Relaxed structures: amorphous SiO2/HfO2 with an oxide layer of 75% Ba and 25% In

Each slab has the added oxide between SiO2 below and HfO2 above. Learned potentials melted, quenched and relaxed it. DFT then relaxed only its middle, for up to 12 steps.

A slab (Ba6Hf24In2O105Si24), relaxed in r2SCAN:
161
Lattice="10.5 0 0 0 10.5 0 0 0 29" pbc="T T F"
O 10.209 9.089 5.068
O 5.078 9.391 5.133
O 7.659 10.104 5.058
O 9.969 1.146 5.156
O 5.818 1.536 5.173
O 4.571 6.675 5.249
O 2.568 8.235 5.268
O 1.618 2.688 5.419
Si 6.171 0 5.634
O 4.926 4.071 5.62
Si 9.177 10.267 5.589
O 2.42 5.132 5.66
Si 4.148 8.184 5.723
O 7.561 3.459 5.808
Si 1.2 8.951 5.782
O 1.77 10.483 5.794
Si 0.911 1.338 5.925
Si 6.017 2.934 6.012
Si 4.015 5.354 6.037
Si 1.333 4.062 6.253
O 10.188 4.301 6.26
Si 8.727 3.839 6.897
O 0.701 8.116 7.086
O 9.097 10.41 7.229
O 6.209 0.022 7.264
O 4.386 8.223 7.345
O 0.667 1.459 7.524
O 5.759 2.565 7.583
O 4.184 5.686 7.646
O 1.819 3.884 7.775
O 8.077 5.046 7.758
O 8.884 2.545 7.87
Si 9.695 1.157 8.114
Si 5.887 1.155 8.374
Si 4.749 7.035 8.406
O 6.361 6.863 8.616
Si 0.97 7.788 8.621
O 1.567 6.291 8.832
Si 7.164 5.493 9.022
Si 1.375 4.68 9.122
O 2.156 8.809 9.107
O 4.607 0.664 9.234
O 10.276 4.641 9.271
O 9.835 0.671 9.616
O 7.034 1.285 9.573
O 6.116 4.508 9.672
O 10.25 8.156 9.656
O 4.08 7.217 9.843
O 8.223 5.908 10.196
O 4.417 2.905 10.448
O 8.622 3.25 10.428
Si 3.011 8.318 10.414
Ba 7.466 8.806 10.448
O 1.935 4.004 10.464
Si 9.293 4.695 10.536
Si 4.142 1.32 10.7
O 2.524 1.357 10.853
Si 7.564 2.135 10.908
Si 5.411 3.996 11.109
Si 10.03 0.885 11.218
Si 0.285 8.413 11.213
O 3.84 9.371 11.203
O 1.76 7.759 11.377
Si 1.905 2.724 11.543
O 8.46 1 11.706
O 0.331 2.18 11.674
O 0.19 9.965 11.672
O 6.562 2.999 11.797
O 9.975 5.045 11.938
O 4.957 0.882 12.023
O 4.869 5.096 12.06
O 9.659 7.674 12.083
O 6.511 8.62 12.64
O 2.476 3.128 12.95
Si 9.805 6.294 13.001
Hf 4.853 9.586 13.031
Ba 3.042 5.623 13.817
O 8.435 6.145 13.807
O 0.568 6.371 13.944
O 3.607 8.266 13.862
In 7.627 8.012 14.36
O 8.866 9.529 14.677
O 5.129 10.293 14.897
Ba 0.79 8.961 14.995
Ba 3.582 2.081 15.23
Ba 9.584 4.374 15.542
O 6.329 7.349 15.782
In 4.459 8.425 15.845
O 1.797 3.869 15.997
O 2.047 0.366 16.139
O 7.717 3.018 16.415
Ba 7.359 0.358 16.48
O 2.683 7.545 16.498
O 8.413 8.631 17.494
O 8.118 5.547 17.641
O 0.143 2.081 17.738
O 5.47 2.231 17.651
O 0.263 5.607 17.724
O 5.502 8.867 17.661
O 5.552 5.536 17.756
Hf 1.46 3.798 17.893
Hf 6.804 3.853 17.889
Hf 7 7.279 17.879
O 0.675 9.03 17.905
Hf 1.563 0.487 18.012
Hf 1.693 7.12 18.169
O 2.712 2.33 18.436
O 2.713 5.229 18.557
O 3.299 10.497 18.892
O 8.492 0.334 19.023
Hf 9.489 9.013 19.187
Hf 4.484 1.866 19.293
O 8.239 3.606 19.317
Hf 9.437 5.545 19.325
Hf 9.501 1.973 19.422
Hf 4.43 5.698 19.383
O 3.245 7.535 19.354
Hf 4.585 9.086 19.4
O 8.355 7.269 19.562
O 0.425 0.361 19.838
O 0.315 3.839 19.799
O 5.35 3.793 19.778
O 0.369 7.219 19.811
O 5.759 7.289 19.781
O 5.649 0.298 19.886
O 4.448 2.045 21.482
O 9.697 2.042 21.478
O 4.451 5.543 21.481
O 9.703 5.545 21.48
O 4.451 9.046 21.482
O 9.7 9.047 21.481
O 1.726 2.045 21.68
O 6.977 2.043 21.677
O 1.73 5.543 21.678
O 6.979 5.544 21.675
O 1.729 9.044 21.678
O 6.978 9.044 21.684
Hf 0.615 0.293 21.963
Hf 5.866 0.294 21.967
Hf 0.616 3.794 21.965
Hf 5.865 3.794 21.964
Hf 0.617 7.294 21.964
Hf 5.867 7.293 21.966
Hf 3.201 2.043 23.069
Hf 8.452 2.042 23.065
Hf 3.203 5.542 23.068
Hf 8.452 5.542 23.066
Hf 3.203 9.044 23.067
Hf 8.455 9.043 23.069
O 4.499 0.295 23.44
O 9.751 0.295 23.438
O 4.498 3.792 23.438
O 9.748 3.793 23.435
O 4.5 7.292 23.438
O 9.75 7.295 23.436
O 2.058 0.294 23.491
O 7.309 0.295 23.493
O 2.056 3.794 23.493
O 7.307 3.794 23.488
O 2.059 7.294 23.49
O 7.308 7.291 23.492

A slab (Ba6Hf24In2O105Si24), relaxed in r2SCAN:
161
Lattice="10.5 0 0 0 10.5 0 0 0 30" pbc="T T F"
O 7.376 3.233 5.308
O 6.539 0.26 5.716
Si 7.037 1.801 6.093
O 9.09 5.178 6.208
Si 7.638 4.477 6.349
O 6.461 5.6 6.262
O 8.537 1.467 6.621
O 4.227 7.091 6.722
O 10.352 9.984 6.677
O 5.668 2.308 6.833
O 6.605 8.215 6.78
O 0.634 2.072 6.901
O 10.481 7.232 6.936
Si 6.073 9.755 6.932
Si 5.798 6.813 7.091
O 4.453 9.65 7.069
Si 9.944 0.983 7.207
O 2.06 8.692 7.203
O 3.15 3.108 7.298
O 0.946 4.693 7.31
Si 10.15 5.696 7.333
Si 3.575 8.362 7.539
Si 0.469 8.68 7.453
Si 1.544 3.213 7.639
O 7.687 3.846 7.847
Si 4.573 2.698 7.959
O 6.627 10.364 8.348
O 5.784 6.479 8.698
O 9.738 0.863 8.808
O 9.519 5.755 8.827
O 4.537 1.378 8.915
O 5.279 3.87 8.873
O 0.088 8.867 9.035
O 3.736 7.984 9.128
O 1.504 2.949 9.227
Si 6.876 3.673 9.231
Si 5.978 0.838 9.48
O 6.977 2.121 9.784
Si 10.088 10.177 9.905
Si 10.334 5.67 10.227
Si 6.247 6.347 10.213
O 7.053 4.907 10.287
O 1.399 5.139 10.361
Si 1.812 3.562 10.706
O 7.14 7.616 10.735
O 5.501 10.381 10.704
O 8.748 9.735 10.779
O 0.731 0.023 10.957
O 9.439 4.596 11.049
O 10.428 7.081 11.03
Ba 2.59 8.469 11.023
O 4.96 6.328 11.209
O 3.253 3.078 11.291
Si 7.837 8.727 11.688
O 0.835 3.232 12.031
Si 5.533 0.07 12.325
O 5.455 1.709 12.446
Si 10.074 4.197 12.467
Si 4.258 2.822 12.605
O 6.911 9.718 12.63
Si 4.645 5.783 12.704
Si 10.203 7.211 12.661
O 5.046 4.213 12.785
O 8.719 7.884 12.792
O 3.156 6.112 13.143
O 10.36 5.643 13.2
O 4.301 10.021 13.222
Ba 0.123 0.486 13.349
O 9.111 3.283 13.393
O 0.729 8.191 13.367
O 5.696 6.532 13.734
O 3.424 2.434 13.943
Ba 2.965 8.216 14.623
O 7.868 5.284 14.714
Si 8.666 3.869 14.873
Si 6.392 5.917 15.062
In 3.979 0.847 15.209
O 1.939 0.06 15.371
O 10.047 4.224 15.614
O 7.799 2.767 15.679
Ba 2.793 4.489 15.693
O 5.522 4.698 15.696
O 9.411 10.458 15.703
O 5.936 0.421 16.001
O 6.62 7.108 16.15
O 3.66 6.805 16.483
Hf 7.826 0.772 16.666
Ba 9.5 7.272 16.683
Hf 0.593 0.389 16.923
O 1.398 2.462 16.86
O 3.792 1.298 17.242
In 6.543 3.802 17.266
Hf 10.287 3.589 17.541
Hf 5.116 7.194 17.584
O 9.479 1.65 17.665
O 0.41 9.085 17.775
O 0.585 5.433 17.868
O 6.716 1.996 18.181
O 3.736 3.945 18.263
O 8.391 4.389 18.256
O 4.745 9.079 18.287
O 7.485 10.01 18.255
O 6.016 5.508 18.383
Hf 5.271 0.597 18.455
Hf 2.571 2.234 18.683
O 1.38 0.594 18.857
O 8.624 7.382 19.073
O 0.801 3.293 19.304
O 3.99 6.791 19.381
O 4.135 1.557 19.717
Hf 4.406 4.884 19.846
Hf 7.691 5.729 19.779
O 1.077 7.328 19.819
Hf 0.889 9.251 19.804
Hf 0.839 5.415 19.884
Hf 7.768 8.96 19.982
O 6.385 7.44 20.218
Ba 8.909 2.132 20.256
Hf 4.47 8.521 20.299
O 5.997 9.996 20.536
O 9.475 5.036 20.637
O 2.743 9.533 20.604
O 9.549 9.894 20.575
O 6.221 4.635 20.71
O 2.603 4.833 20.689
O 0.868 3.387 22.324
O 4.362 3.388 22.322
O 7.865 3.392 22.318
O 0.863 8.638 22.32
O 4.371 8.639 22.319
O 7.862 8.64 22.321
O 0.864 0.663 22.52
O 4.368 0.663 22.514
O 7.866 0.668 22.505
O 0.868 5.913 22.516
O 4.365 5.915 22.512
O 7.865 5.915 22.513
Hf 2.616 4.798 22.808
Hf 6.114 4.8 22.803
Hf 9.615 4.801 22.803
Hf 6.118 10.048 22.803
Hf 2.615 10.05 22.803
Hf 9.613 10.05 22.804
Hf 0.865 2.136 23.908
Hf 4.367 2.132 23.905
Hf 7.865 2.134 23.9
Hf 0.866 7.384 23.904
Hf 4.367 7.384 23.903
Hf 7.864 7.385 23.904
O 2.617 0.985 24.331
O 6.12 0.983 24.328
O 9.611 0.986 24.331
O 2.615 3.426 24.282
O 6.114 3.425 24.273
O 9.614 3.428 24.275
O 2.617 6.236 24.331
O 6.114 6.234 24.33
O 9.615 6.236 24.329
O 2.616 8.677 24.272
O 6.115 8.676 24.279
O 9.61 8.677 24.276

A slab (Ba6Hf24In2O105Si24), relaxed in r2SCAN:
161
Lattice="10.5 0 0 0 10.5 0 0 0 30" pbc="T T F"
O 6.931 1.698 5.38
O 6.355 4.455 5.609
O 7.755 9.486 5.604
O 8.863 3.273 5.729
O 6.727 7.056 5.879
Si 7.271 3.165 6.024
O 9.401 7.14 5.967
Si 6.895 0.259 6.181
O 0.881 2.665 6.217
O 5.298 10.439 6.184
O 4.234 6.1 6.294
Si 8.002 7.991 6.266
Si 5.842 5.8 6.425
O 1.516 6.285 6.433
O 3.029 1.208 6.802
O 3.01 3.944 6.824
Si 10.006 3.238 6.866
Si 2.876 5.554 7.018
Si 10.464 6.344 6.973
Si 2.219 2.569 7.136
O 10.113 4.796 7.312
Si 4.367 0.51 7.387
O 7.133 3.147 7.637
O 7.339 0.576 7.74
O 8.03 8.326 7.85
O 6.109 5.636 8.012
O 9.803 2.257 8.185
O 5.075 1.674 8.29
O 4.183 9.731 8.349
O 10.271 7.116 8.397
Si 6.678 1.872 8.507
O 2.779 5.827 8.617
O 1.797 2.549 8.716
Si 8.895 7.682 9.055
Si 0.298 2.438 9.444
Si 6.726 5.735 9.494
O 8.219 6.281 9.509
O 2.316 8.217 9.475
Si 3.42 9.373 9.756
Si 2.248 6.668 9.904
O 7.15 1.858 9.998
O 5.805 6.88 10.116
O 2.649 0.157 10.309
O 0.238 1.112 10.312
O 0.11 3.764 10.309
O 9.088 8.705 10.315
O 6.653 4.367 10.37
O 0.89 6.208 10.6
O 4.397 8.811 10.949
Si 7.024 2.978 11.148
Ba 3.275 3.327 11.129
O 3.39 6.398 11.069
Si 1.372 0.486 11.32
Si 4.779 7.258 11.267
Si 0.244 4.926 11.485
Si 9.478 9.296 11.839
O 0.618 9.635 11.841
O 5.677 2.556 11.986
O 8.332 2.781 12.047
O 9.365 5.394 12.105
O 8.651 0.153 12.271
O 1.954 1.556 12.315
O 1.428 4.529 12.495
O 5.409 6.829 12.655
O 9.335 8.185 12.972
Si 8.568 1.558 13.168
O 6.244 4.369 13.575
Si 5.857 2.762 13.654
In 8.55 6.429 13.692
Ba 1.512 7.094 13.729
O 7.109 1.731 14.001
Si 5.57 5.828 13.989
O 9.765 1.76 14.166
O 4.585 2.425 14.498
Ba 1.854 2.781 14.659
O 4.14 5.687 14.655
O 6.795 6.558 14.771
O 9.993 5.994 15.078
O 2.727 8.428 15.331
O 2.147 0.612 15.822
Si 2.38 9.627 16.357
Ba 5.605 0.911 16.597
In 9.383 4.808 16.57
Ba 9.874 0.932 16.705
Ba 4.247 6.861 16.899
O 0.543 3.619 17.031
O 7.679 3.781 17.012
O 0.958 9.229 17.129
O 7.772 10.052 17.346
O 3.694 9.586 17.394
O 9.431 5.195 18.69
O 2.502 5.067 18.829
O 5.687 5.154 18.811
O 5.782 2.589 18.908
O 5.815 7.889 18.934
O 9.263 7.898 18.942
O 2.5 2.569 18.972
O 9.307 2.65 18.99
Hf 0.701 3.827 19.033
Hf 7.513 3.888 18.995
O 2.469 7.715 18.97
O 5.683 10.38 18.997
Hf 0.618 8.87 19.054
Hf 7.513 9.2 19.053
Hf 4.13 3.945 19.399
Hf 4.005 9.242 19.439
O 9.963 10.468 19.378
O 2.089 10.175 19.656
Hf 9.323 6.482 20.404
O 7.621 0.118 20.543
Hf 5.886 1.245 20.495
Hf 9.242 1.394 20.525
O 7.609 5.335 20.486
Hf 2.345 6.416 20.495
Hf 5.896 6.53 20.467
Hf 2.479 1.363 20.566
O 0.602 5.267 20.563
O 4.121 5.338 20.831
O 4.157 0.176 20.891
O 0.638 2.387 20.885
O 7.539 2.641 20.914
O 0.615 7.817 20.913
O 4.151 2.661 20.991
O 7.581 7.819 20.953
O 4.123 7.859 20.98
O 2.361 1.441 22.631
O 5.864 1.442 22.63
O 9.36 1.436 22.628
O 2.356 6.69 22.629
O 5.862 6.692 22.626
O 9.365 6.685 22.627
O 2.362 3.966 22.819
O 5.861 3.968 22.817
O 9.361 3.961 22.823
O 2.362 9.216 22.82
O 5.861 9.218 22.818
O 9.363 9.213 22.82
Hf 0.612 2.848 23.112
Hf 7.61 2.848 23.113
Hf 4.111 2.851 23.112
Hf 0.611 8.096 23.113
Hf 4.11 8.102 23.109
Hf 7.611 8.1 23.108
Hf 2.362 0.183 24.212
Hf 5.862 0.184 24.211
Hf 9.361 0.182 24.211
Hf 2.361 5.434 24.211
Hf 5.862 5.435 24.208
Hf 9.362 5.433 24.211
O 0.609 1.473 24.583
O 4.112 1.476 24.582
O 7.612 1.475 24.587
O 0.613 4.283 24.638
O 4.112 4.285 24.637
O 7.608 4.286 24.638
O 0.609 6.724 24.588
O 4.11 6.726 24.579
O 7.611 6.727 24.579
O 0.612 9.533 24.639
O 4.113 9.534 24.639
O 7.61 9.534 24.634

A slab (Ba6Hf24In2O105Si24), relaxed in r2SCAN:
161
Lattice="10.5 0 0 0 10.5 0 0 0 30" pbc="T T F"
O 0.493 5.216 5.434
O 2.573 7.153 5.622
O 10.473 7.84 5.877
O 10.097 2.412 6.038
Si 1.056 6.641 6.06
O 5.292 7.533 6.142
O 3.752 9.564 6.174
O 7.954 8.522 6.287
Si 0.107 3.94 6.426
O 7.368 5.939 6.502
Si 3.743 7.962 6.474
O 5.491 1.182 6.641
Si 6.806 7.455 6.758
Si 9.496 8.738 6.83
O 10.063 10.273 6.764
O 2.925 1.389 6.913
Si 4.159 0.345 7.066
Si 9.605 1.288 7.146
O 1.523 3.655 7.13
O 8.011 1.134 7.174
O 6.892 3.44 7.294
O 9.396 4.462 7.364
Si 7.82 4.749 7.527
Si 6.64 1.864 7.572
O 1.114 6.364 7.652
Si 2.595 2.684 7.804
O 3.295 7.754 8.039
O 3.906 3.559 8.123
O 6.683 7.696 8.369
O 9.544 8.254 8.391
O 10.08 1.79 8.64
O 5.128 5.672 8.591
O 4.412 10.347 8.603
Si 2.109 6.927 8.784
O 7.615 5.301 9.046
O 6.284 1.548 9.137
O 2.072 2.208 9.24
Si 4.027 4.717 9.244
Si 6.416 6.373 9.254
O 2.713 5.638 9.569
Si 5.265 0.514 9.812
Si 10.194 7.826 9.811
O 1.345 7.937 9.768
Si 0.6 1.84 9.877
O 9.903 6.343 10.379
O 0.509 0.355 10.521
O 4.441 4.09 10.659
O 5.965 9.87 10.69
O 4.413 1.422 10.811
O 6.154 6.755 10.775
O 9.567 8.833 10.844
O 0.208 2.761 11.118
O 8.302 0.354 11.555
Si 9.817 10.252 11.554
Si 4.644 2.822 11.668
Si 9.801 6.22 12.05
Si 6.931 10.055 12.015
Si 6.858 6.97 12.227
O 8.216 6.126 12.349
O 7.329 8.515 12.396
O 3.264 2.651 12.513
O 5.949 3.012 12.476
Ba 2.473 10.492 12.491
O 10.404 4.785 12.553
Si 10.383 3.187 12.69
Ba 2.584 6.264 12.752
O 0.254 7.264 12.754
O 10.485 10.312 12.982
O 6.301 0.22 13.306
O 9.066 2.58 13.358
O 5.804 6.61 13.365
O 1.126 2.896 13.675
Si 2.722 2.892 14.023
In 7.168 2.988 14.115
O 2.986 8.678 14.054
O 3.337 4.308 14.35
O 2.954 1.573 14.849
O 7.568 4.889 14.863
Ba 8.695 10.031 14.855
Hf 6.267 6.355 15.313
O 1.867 6.574 15.368
Si 2.839 7.871 15.444
Ba 4.916 10.333 15.467
O 6.965 1.643 15.704
O 4.346 7.171 15.668
O 7.16 8.046 15.862
Ba 9.903 4.949 15.978
In 3.525 5.224 16.24
O 5.549 4.922 16.534
O 2.482 8.888 16.674
O 2.073 3.965 16.883
Ba 1.692 1.365 17.323
O 8.216 10.119 17.449
O 8.311 3.203 17.471
Hf 7.305 1.604 17.661
O 8.264 6.38 17.881
Hf 7.176 8.407 17.95
O 5.671 9.915 17.97
O 0.351 9.787 18.118
O 5.833 2.91 18.216
O 0.073 3.367 18.192
O 0.362 6.509 18.183
O 5.812 6.768 18.239
Hf 6.884 4.844 18.349
O 2.944 6.354 18.3
Hf 1.584 8.169 18.438
Hf 1.558 4.76 18.606
O 3.524 1.159 18.952
O 8.367 1.405 19.381
O 8.419 8.42 19.569
O 3.207 8.573 19.552
Hf 9.627 10.188 19.63
Hf 4.435 2.798 19.699
Hf 9.443 3.12 19.745
O 2.912 4.003 19.666
Hf 9.418 6.562 19.684
Hf 4.461 6.727 19.672
Hf 4.622 10.091 19.68
O 5.477 4.852 20.005
O 8.201 4.877 20.073
O 0.247 1.35 20.187
O 0.302 4.861 20.234
O 0.418 8.238 20.183
O 5.677 8.341 20.215
O 5.693 1.241 20.274
O 4.457 3.056 21.827
O 9.709 3.051 21.817
O 9.706 6.55 21.818
O 4.456 6.552 21.828
O 9.708 10.05 21.821
O 4.457 10.052 21.825
O 1.738 3.048 22.021
O 6.987 3.049 22.013
O 6.984 6.547 22.019
O 1.737 6.551 22.023
O 1.737 10.049 22.025
O 6.987 10.049 22.011
Hf 0.624 1.298 22.306
Hf 5.872 1.298 22.303
Hf 0.625 4.799 22.303
Hf 5.87 4.796 22.31
Hf 0.623 8.298 22.306
Hf 5.872 8.299 22.305
Hf 3.21 3.048 23.414
Hf 8.46 3.046 23.402
Hf 3.21 6.549 23.415
Hf 8.461 6.545 23.404
Hf 3.211 10.049 23.413
Hf 8.458 10.046 23.403
O 2.064 1.299 23.838
O 4.507 1.302 23.779
O 7.314 1.296 23.826
O 9.755 1.301 23.777
O 2.064 4.799 23.834
O 4.507 4.799 23.789
O 7.315 4.794 23.832
O 9.756 4.796 23.774
O 2.066 8.299 23.837
O 4.509 8.301 23.784
O 7.315 8.3 23.827
O 9.756 8.295 23.777

A slab (Ba6Hf24In2O105Si24), relaxed in r2SCAN:
161
Lattice="10.5 0 0 0 10.5 0 0 0 30" pbc="T T F"
O 1.396 0.926 5.46
O 4.021 1.155 5.502
O 2.792 8.955 5.507
O 6.609 2.054 5.655
O 0.823 3.657 5.766
Si 2.76 0.124 5.92
O 9.337 1.757 5.907
O 4.731 3.863 6.03
O 4.261 6.503 5.957
Si 0.438 2.083 6.15
Si 5.057 2.26 6.188
Si 2.963 7.455 6.338
O 1.676 6.366 6.354
O 9.622 5.495 6.567
Si 7.914 2.068 6.661
Si 0.707 5.04 6.704
Si 5.08 5.308 6.755
O 6.716 5.609 6.768
Si 8.201 5.135 7.337
O 8.079 3.522 7.365
O 2.84 0.066 7.54
O 0.707 1.94 7.732
O 5.08 1.998 7.801
O 3.342 8.028 7.815
O 7.493 1.018 7.851
O 5.368 9.921 8.114
O 1.086 4.467 8.216
O 4.499 5.243 8.284
Si 3.788 9.513 8.308
Si 6.01 0.874 8.53
O 8.447 5.785 8.794
Si 0.792 3.009 8.935
O 9.138 8.301 9.464
O 9.877 2.999 9.714
Si 4.252 5.763 9.85
Si 9.206 6.71 9.859
O 3.393 9.675 9.854
O 1.95 2.57 10.002
O 0.239 6.215 9.957
O 9.447 0.437 10.126
O 6.094 0.854 10.146
O 2.711 5.485 10.252
O 4.412 7.34 10.34
Si 9.178 9.426 10.638
Si 9.527 1.889 10.838
O 5.297 4.952 10.782
Si 1.313 5.637 11.022
Si 3.858 8.697 11.048
O 8.529 6.596 11.3
O 7.705 9.547 11.345
Si 6.343 10.439 11.482
O 8.222 2.414 11.594
Si 1.655 2.701 11.614
O 10.413 8.995 11.614
O 0.997 4.214 11.726
O 5.094 9.443 11.806
O 0.275 1.795 11.908
O 2.551 8.696 12.034
O 1.151 6.612 12.29
Si 5.487 4.989 12.414
Si 1.037 8.194 12.495
O 6.498 0.92 12.764
O 2.658 2.39 12.781
Si 7.276 2.375 12.936
O 6.153 3.538 12.864
O 6.567 6.141 12.869
Si 8.142 6.558 12.867
O 4.183 5.239 13.248
O 9.073 5.566 13.715
O 8.289 7.947 13.71
O 0.662 8.485 14.031
Ba 2.435 0.067 14.111
O 8.153 2.387 14.26
Ba 0.049 3.593 14.336
O 3.699 8.516 14.895
Ba 8.757 10.385 14.86
Ba 4.103 3.617 15.073
In 9.851 7.145 15.108
Ba 6.103 7.674 15.319
O 0.461 1.261 15.714
O 6.46 10.105 15.758
O 2.603 6.337 16.116
O 3.326 1.14 16.151
O 10.421 5.525 16.154
Si 3.11 7.871 16.223
O 1.864 3.56 16.465
O 8.804 8.176 16.63
O 1.881 8.764 16.883
In 5.104 0.429 16.953
Hf 1.704 1.739 17.17
O 5.605 2.433 17.305
O 4.371 7.851 17.291
Hf 1.434 5.284 17.422
Ba 8.505 3.068 17.763
O 3.442 4.895 18.53
O 6.707 7.238 18.512
Hf 8.358 8.415 18.531
O 0.026 4.338 18.623
O 3.726 10.052 18.591
O 0.429 1.367 18.673
O 6.605 4.476 18.705
O 6.73 9.82 18.67
Hf 1.652 8.692 18.839
Hf 4.846 3.379 18.907
O 0.969 6.781 18.884
O 10.21 9.31 18.914
O 3.076 2.154 18.975
Hf 5.068 8.361 19.132
O 8.482 1.585 19.839
O 8.806 6.878 19.785
O 3.136 7.756 19.796
O 5.337 1.781 20.141
Hf 6.968 5.796 20.116
Hf 10.146 0.413 20.178
Hf 3.54 0.681 20.232
Hf 10.304 5.49 20.19
Hf 6.908 0.51 20.336
Hf 3.428 5.827 20.337
O 5.28 6.906 20.515
O 1.672 10.09 20.565
O 4.971 4.443 20.742
O 8.586 4.541 20.771
O 1.669 4.834 20.821
O 8.494 9.676 20.761
O 5.109 9.775 20.777
O 3.369 0.492 22.402
O 6.859 0.492 22.403
O 10.359 0.492 22.4
O 3.367 5.741 22.401
O 6.861 5.742 22.401
O 10.364 5.743 22.4
O 3.365 3.211 22.591
O 6.868 3.212 22.593
O 10.364 3.212 22.589
O 3.363 8.462 22.601
O 6.857 8.461 22.602
O 10.359 8.463 22.604
Hf 1.615 4.326 22.878
Hf 5.116 4.329 22.878
Hf 8.615 4.327 22.88
Hf 1.611 9.574 22.885
Hf 5.111 9.579 22.89
Hf 8.608 9.575 22.887
Hf 3.363 1.74 23.985
Hf 6.863 1.741 23.987
Hf 10.361 1.739 23.983
Hf 3.362 6.987 23.99
Hf 6.858 6.986 23.991
Hf 10.36 6.986 23.99
O 1.611 0.44 24.357
O 5.112 0.444 24.366
O 8.609 0.441 24.359
O 1.612 2.882 24.403
O 5.114 2.886 24.404
O 8.616 2.884 24.409
O 1.611 5.687 24.356
O 5.112 5.689 24.36
O 8.612 5.689 24.358
O 1.611 8.13 24.412
O 5.108 8.133 24.419
O 8.607 8.13 24.414

A slab (Ba6Hf24In2O105Si24), relaxed in r2SCAN:
161
Lattice="10.5 0 0 0 10.5 0 0 0 30" pbc="T T F"
O 1.267 0.123 5.457
O 2.345 2.781 5.629
O 0.49 7.967 5.561
O 6.557 0.323 5.651
O 9.202 10.196 5.698
O 3.813 0.568 5.769
O 9.549 5.747 5.95
Si 0.176 9.542 6.029
Si 2.338 1.19 6.086
O 1.743 5.409 6.114
O 5.148 8.707 6.058
O 7.135 4.186 6.275
O 4.388 4.452 6.342
Si 0.481 6.482 6.347
Si 5.132 10.328 6.314
O 7.004 6.656 6.37
Si 2.765 4.144 6.484
Si 7.849 10.387 6.582
Si 8.097 5.47 6.651
Si 6.256 7.944 6.989
Si 5.749 4.013 7.165
O 7.51 8.94 7.253
O 0.181 9.492 7.643
O 1.971 1.234 7.67
O 5.652 2.505 7.719
O 7.8 0.941 7.844
O 5.297 0.058 7.94
O 0.517 6.892 7.921
O 2.685 3.723 8.054
O 8.501 5.274 8.226
O 5.387 7.601 8.32
Si 6.307 1.23 8.491
O 5.978 4.854 8.556
Si 0.326 8.301 8.711
Si 2.272 2.344 8.8
Si 7.478 4.921 9.395
O 0.751 2.651 9.527
O 1.593 8.722 9.684
O 3.401 1.858 9.805
Si 5.598 7.057 9.9
O 8.455 3.676 9.964
O 9.817 8.154 9.988
O 6.071 1.446 10.077
O 7.044 6.242 10.216
Si 10.104 3.545 10.344
O 4.38 6.044 10.315
O 0.233 5.048 10.473
Si 4.667 2.001 10.793
O 5.678 8.23 10.996
Si 0.676 8.515 11.046
O 4.82 3.538 11.242
Ba 7.967 9.441 11.45
Si 4.167 5.026 11.562
O 2.556 4.846 11.749
Si 1.107 5.576 11.75
O 1.224 7.173 11.759
O 10.015 2.993 11.893
O 4.389 1.025 12.018
O 0.189 9.675 11.972
O 8.067 4.737 12.667
O 4.87 5.558 12.906
Si 9.463 4.129 13.049
O 0.291 5.157 13.097
In 5.326 7.579 13.091
O 3.754 8.952 13.054
Si 4.066 0.033 13.244
O 8.005 0.387 13.468
O 7.361 7.861 13.519
Ba 0.124 1.075 13.735
O 5.418 0.001 14.171
O 2.819 0.41 14.181
O 9.431 3.483 14.515
Ba 6.748 4.008 14.612
Si 6.966 0.314 14.685
Si 7.889 7.964 15.054
O 4.717 7.727 15.182
O 9.473 7.858 15.325
Hf 3.263 9.177 15.471
O 6.937 1.597 15.622
O 7.312 9.436 15.621
O 1.743 8.062 15.662
Ba 0.318 5.215 15.972
O 7.19 6.783 15.976
O 1.462 2.787 16.061
O 0.028 0.454 16.38
O 2.585 0.331 16.742
In 0.19 8.871 16.714
Si 1.297 1.4 16.812
Hf 5.542 7.435 17.012
O 3.976 8.764 17.41
Ba 8.055 0.52 17.855
O 4.435 6.133 17.961
Ba 3.206 3.744 18.099
O 9.432 8.728 18.341
O 1.473 1.653 18.448
O 6.631 8.443 18.447
O 9.607 2.534 18.477
O 9.575 5.561 18.512
O 1.751 5.888 18.534
O 6.847 2.626 18.59
O 1.527 8.94 18.591
O 7.019 5.588 18.679
Hf 2.915 0.114 18.842
O 4.318 1.463 19.004
Hf 8.361 7.176 19.046
Hf 3.024 7.413 19.028
Hf 8.355 3.92 19.115
O 3.928 9.321 19.899
O 4.587 3.906 20.145
O 9.74 0.321 20.215
Hf 0.283 2.107 20.155
Hf 5.75 2.203 20.166
Hf 0.544 5.524 20.184
Hf 5.689 5.498 20.235
Hf 0.256 9.13 20.24
Hf 5.78 8.928 20.287
O 4.53 7.089 20.38
O 6.628 0.276 20.526
O 1.692 3.782 20.517
O 9.759 7.297 20.477
O 1.786 0.295 20.615
O 9.698 3.896 20.608
O 1.805 7.295 20.696
O 7.108 7.313 20.709
O 7.077 3.864 20.762
O 0.625 2.051 22.336
O 5.871 2.057 22.341
O 0.617 5.555 22.34
O 5.869 5.551 22.326
O 0.618 9.046 22.341
O 5.872 9.047 22.334
O 3.149 2.05 22.535
O 8.398 2.054 22.529
O 3.143 5.551 22.528
O 8.396 5.554 22.538
O 3.146 9.049 22.529
O 8.397 9.055 22.542
Hf 2.034 0.3 22.82
Hf 7.285 0.304 22.825
Hf 2.033 3.8 22.819
Hf 7.282 3.804 22.82
Hf 2.028 7.301 22.823
Hf 7.284 7.303 22.82
Hf 4.617 2.051 23.924
Hf 9.869 2.053 23.918
Hf 4.619 5.55 23.911
Hf 9.867 5.552 23.927
Hf 4.617 9.048 23.917
Hf 9.869 9.052 23.928
O 0.662 0.302 24.291
O 3.471 0.299 24.348
O 5.911 0.3 24.292
O 0.662 3.804 24.291
O 3.471 3.802 24.345
O 5.911 3.807 24.292
O 8.72 3.801 24.348
O 0.661 7.303 24.301
O 3.47 7.3 24.344
O 5.91 7.297 24.287
O 8.722 0.309 24.353
O 8.719 7.303 24.353
